Relaxed structures: P42/nmc ZrO2(001) on P63mc CdSe(11-20)

4 cells of ZrO2(001) on 1 of CdSe(11-20), with [010] along [0001]; the film is strained by +4.2% and −2.0% in the plane and −0.1% along its normal. The learned potential PET-MAD placed the film on the substrate, for up to three pairs of terminations. DFT then relaxed up to 6 Å on each side of the interface, with the rest of the substrate held and the rest of the film rigid, and the same atoms of each slab alone.

The interface (22 Cd, 56 O, 22 Se and 28 Zr atoms), relaxed in r2SCAN+rVV10:
128
Lattice="7.0487 0 0 0 7.4971 0 0 0 56" pbc="T T F"
Se 0.739 2.359 7.31
Se 4.264 5.131 7.31
Cd 3.142 2.926 8.007
Cd 6.669 4.565 8.005
Cd 7.027 1.241 9.552
Se 4.348 1.275 9.646
Se 0.823 6.218 9.645
Cd 3.5 6.252 9.551
Se 0.837 2.482 11.759
Cd 3.493 2.511 11.826
Se 4.361 5.013 11.76
Cd 7.017 4.984 11.827
Se 4.394 1.25 13.946
Cd 7.047 1.25 13.946
Se 0.87 6.248 13.946
Cd 3.523 6.248 13.946
Se 0.87 2.499 16.111
Cd 3.523 2.499 16.111
Se 4.394 4.998 16.111
Cd 7.047 4.998 16.111
Se 4.394 1.25 18.275
Cd 7.047 1.25 18.275
Se 0.87 6.248 18.275
Cd 3.523 6.248 18.275
Se 0.87 2.499 20.439
Cd 3.523 2.499 20.439
Se 4.394 4.998 20.439
Cd 7.047 4.998 20.439
Se 4.394 1.25 22.603
Cd 7.047 1.25 22.603
Se 0.87 6.248 22.603
Cd 3.523 6.248 22.603
Cd 3.542 2.56 24.736
Cd 0.014 4.937 24.732
Se 0.89 2.44 24.773
Se 4.412 5.061 24.783
Cd 7.043 1.061 26.866
Se 4.431 1.405 26.941
Se 0.911 6.096 26.932
Cd 3.526 6.436 26.887
Cd 3.446 3.005 28.823
Cd 6.961 4.481 28.786
Se 0.993 2.146 29.029
Se 4.522 5.356 29.06
O 3.61 3.219 31.096
O 0.122 4.283 31.08
O 7.045 0.311 31.211
O 3.532 7.209 31.22
Zr 0.153 2.299 31.856
Zr 3.663 5.202 31.877
Zr 3.642 1.421 32.144
Zr 0.113 6.072 32.081
O 1.79 1.867 32.925
O 5.499 1.93 32.887
O 1.992 5.707 32.904
O 5.294 5.704 32.916
O 0.135 3.638 33.714
O 3.643 3.657 33.723
O 3.661 0.173 33.898
O 0.122 7.189 33.858
Zr 1.885 3.233 34.725
Zr 5.418 3.231 34.704
Zr 1.924 6.986 34.771
Zr 5.384 6.985 34.795
O 1.849 1.384 35.696
O 5.455 1.395 35.691
O 1.914 5.134 35.682
O 5.389 5.122 35.68
O 3.646 3.214 36.295
O 0.133 3.251 36.293
O 0.117 6.974 36.345
O 3.656 6.974 36.324
Zr 0.127 1.357 37.28
Zr 3.652 1.357 37.28
Zr 0.127 5.105 37.28
Zr 3.652 5.105 37.28
O 1.889 1.357 38.344
O 5.413 1.357 38.344
O 1.889 5.105 38.344
O 5.413 5.105 38.344
O 0.128 3.23 38.862
O 3.653 3.23 38.862
O 0.128 6.979 38.862
O 3.653 6.979 38.862
Zr 1.889 3.229 39.927
Zr 5.414 3.229 39.927
Zr 1.889 6.978 39.927
Zr 5.414 6.978 39.927
O 1.888 1.355 40.92
O 5.412 1.355 40.92
O 1.888 5.104 40.92
O 5.412 5.104 40.92
O 0.125 3.229 41.483
O 3.649 3.229 41.483
O 0.125 6.977 41.483
O 3.649 6.977 41.483
Zr 0.127 1.357 42.477
Zr 3.652 1.357 42.477
Zr 0.127 5.105 42.477
Zr 3.652 5.105 42.477
O 1.889 1.36 43.507
O 5.413 1.36 43.507
O 1.889 5.109 43.507
O 5.413 5.109 43.507
O 0.126 3.23 44.119
O 3.651 3.23 44.119
O 0.126 6.979 44.119
O 3.651 6.979 44.119
Zr 1.886 3.219 45.151
Zr 5.41 3.219 45.151
Zr 1.886 6.967 45.151
Zr 5.41 6.967 45.151
O 1.898 1.346 46.061
O 5.422 1.346 46.061
O 1.898 5.095 46.061
O 5.422 5.095 46.061
O 0.141 3.219 46.834
O 3.666 3.219 46.834
O 0.141 6.967 46.834
O 3.666 6.967 46.834
Zr 0.143 1.345 47.703
Zr 3.667 1.345 47.703
Zr 0.143 5.094 47.703
Zr 3.667 5.094 47.703
O 1.904 1.347 48.684
O 5.428 1.347 48.684
O 1.904 5.096 48.684
O 5.428 5.096 48.684

The strained slab of P42/nmc ZrO2(001) alone (56 O and 28 Zr atoms), relaxed in r2SCAN+rVV10:
84
Lattice="7.0487 0 0 0 7.4971 0 0 0 30.72" pbc="T T F"
O 0.132 0.478 6.59
O 3.656 3.34 6.61
O 0.132 4.226 6.59
O 3.656 7.089 6.609
Zr 0.133 2.396 7.425
Zr 0.133 6.145 7.424
Zr 3.657 1.38 7.482
Zr 3.657 5.129 7.482
O 1.904 1.957 8.366
O 5.41 1.959 8.365
O 1.903 5.706 8.365
O 5.41 5.707 8.365
O 0.133 3.542 9.246
O 0.133 7.291 9.246
O 3.657 0.097 9.276
O 3.657 3.846 9.276
Zr 1.91 3.228 10.207
Zr 5.405 3.227 10.207
Zr 1.91 6.976 10.207
Zr 5.405 6.976 10.207
O 1.885 1.379 11.149
O 5.429 1.38 11.149
O 1.885 5.128 11.149
O 5.429 5.128 11.149
O 0.134 3.231 11.774
O 3.658 3.213 11.762
O 0.133 6.98 11.773
O 3.658 6.961 11.762
Zr 0.137 1.35 12.734
Zr 3.662 1.35 12.734
Zr 0.137 5.098 12.734
Zr 3.662 5.098 12.734
O 1.899 1.35 13.798
O 5.423 1.35 13.798
O 1.899 5.098 13.798
O 5.423 5.098 13.798
O 0.138 3.223 14.317
O 3.663 3.223 14.317
O 0.138 6.972 14.317
O 3.663 6.972 14.317
Zr 1.9 3.222 15.382
Zr 5.424 3.222 15.382
Zr 1.9 6.971 15.382
Zr 5.424 6.971 15.382
O 1.898 1.348 16.375
O 5.422 1.348 16.375
O 1.898 5.097 16.375
O 5.422 5.097 16.375
O 0.135 3.222 16.937
O 3.659 3.222 16.937
O 0.135 6.97 16.937
O 3.659 6.97 16.937
Zr 0.137 1.35 17.931
Zr 3.662 1.35 17.931
Zr 0.137 5.098 17.931
Zr 3.662 5.098 17.931
O 1.899 1.353 18.962
O 5.423 1.353 18.962
O 1.899 5.101 18.962
O 5.423 5.101 18.962
O 0.136 3.223 19.573
O 3.661 3.223 19.573
O 0.136 6.971 19.573
O 3.661 6.971 19.573
Zr 1.896 3.212 20.605
Zr 5.42 3.212 20.605
Zr 1.896 6.96 20.605
Zr 5.42 6.96 20.605
O 1.908 1.339 21.515
O 5.432 1.339 21.515
O 1.908 5.088 21.515
O 5.432 5.088 21.515
O 0.151 3.212 22.288
O 3.676 3.212 22.288
O 0.151 6.96 22.288
O 3.676 6.96 22.288
Zr 0.153 1.338 23.158
Zr 3.677 1.338 23.158
Zr 0.153 5.087 23.158
Zr 3.677 5.087 23.158
O 1.914 1.34 24.138
O 5.438 1.34 24.138
O 1.914 5.089 24.138
O 5.438 5.089 24.138
